Ca4Zn2N2BiSb (Pm)

Ca4Zn2N2BiSb was built from Sr2ZnNBi (P21/m; itself a constructed crystal) by replacing Sr by Ca, then replacing 50% of the Bi by Sb in an ordered pattern.

Method
We optimised the atoms and lattice with plane-wave r2SCAN in our DFT code, keeping the symmetry. For comparison we relaxed it with the hybrid HSE06 (our DFT code) and PBEsol (our DFT code).

Computing times, on virtual CPUs of a shared Intel Xeon server
Method | k-points | One run
r2SCAN (our DFT code) | 5×8×4 | 5.3 min on 1 CPU
PBEsol (our DFT code) | 5×8×4 | 3.5 min on 1 CPU
r2SCAN (our DFT code, second run) | 5×8×4 | 2.6 min on 1 CPU
MS-B86bl (VASP) | 5×8×4 | not given
HSE06 (our DFT code) | 3×4×2 | 2.7 min on 1 CPU
HSEsol (our DFT code) | 3×4×2 | 3.2 min on 1 CPU
One run is the wall time to compute the 10-atom cell from scratch, at fixed geometry with those k-points, plus any analysis of its bands, orbitals and charges, which differs between methods. Semilocal runs correct the energies, forces and stresses of HSE06 (our DFT code) and HSEsol (our DFT code) for a coarse k-mesh, and a single run's time leaves them out.

Spin-orbit coupling is left out of the properties listed below, though the crystal holds Bi and Sb. The HSE06 k-mesh is coarse, which can put its gap about 0.05 eV off.

Properties
Band gap (eV): r2SCAN gives 0.33, HSE06 gives 0.67, PBEsol gives 0.00
Formation energy (eV/atom): r2SCAN gives −0.880, HSE06 gives −0.761, PBEsol gives −0.771
Volume per atom (Å³): r2SCAN gives 22.21, HSE06 gives 22.40, PBEsol gives 21.62
Bulk modulus (GPa): r2SCAN gives 54, PBEsol gives 53
Harmonic-mean electron mass (m_e): r2SCAN gives 0.720, HSE06 gives 0.704

In r2SCAN the valence edge is mainly Bi p and Sb p.

Stability
At 0 K, PBEsol finds no imaginary vibration at the zone centre.

Structure
{"space_group": "Pm (No. 6)", "abc_angstrom": [6.931, 4.046, 8.34], "angles": [90, 108.23, 90], "sites": [["N", "1b", 0.8408, 0.5, 0.8351], ["N", "1a", 0.1627, 0, 0.1665], ["Zn", "1b", 0.5541, 0.5, 0.7646], ["Zn", "1a", 0.4512, 0, 0.2388], ["Ca", "1b", 0.1843, 0.5, 0.3583], ["Ca", "1a", 0.811, 0, 0.6379], ["Ca", "1b", 0.1841, 0.5, 0.969], ["Ca", "1a", 0.8185, 0, 0.0336], ["Sb", "1b", 0.6922, 0.5, 0.3034], ["Bi", "1a", 0.301, 0, 0.6927]]}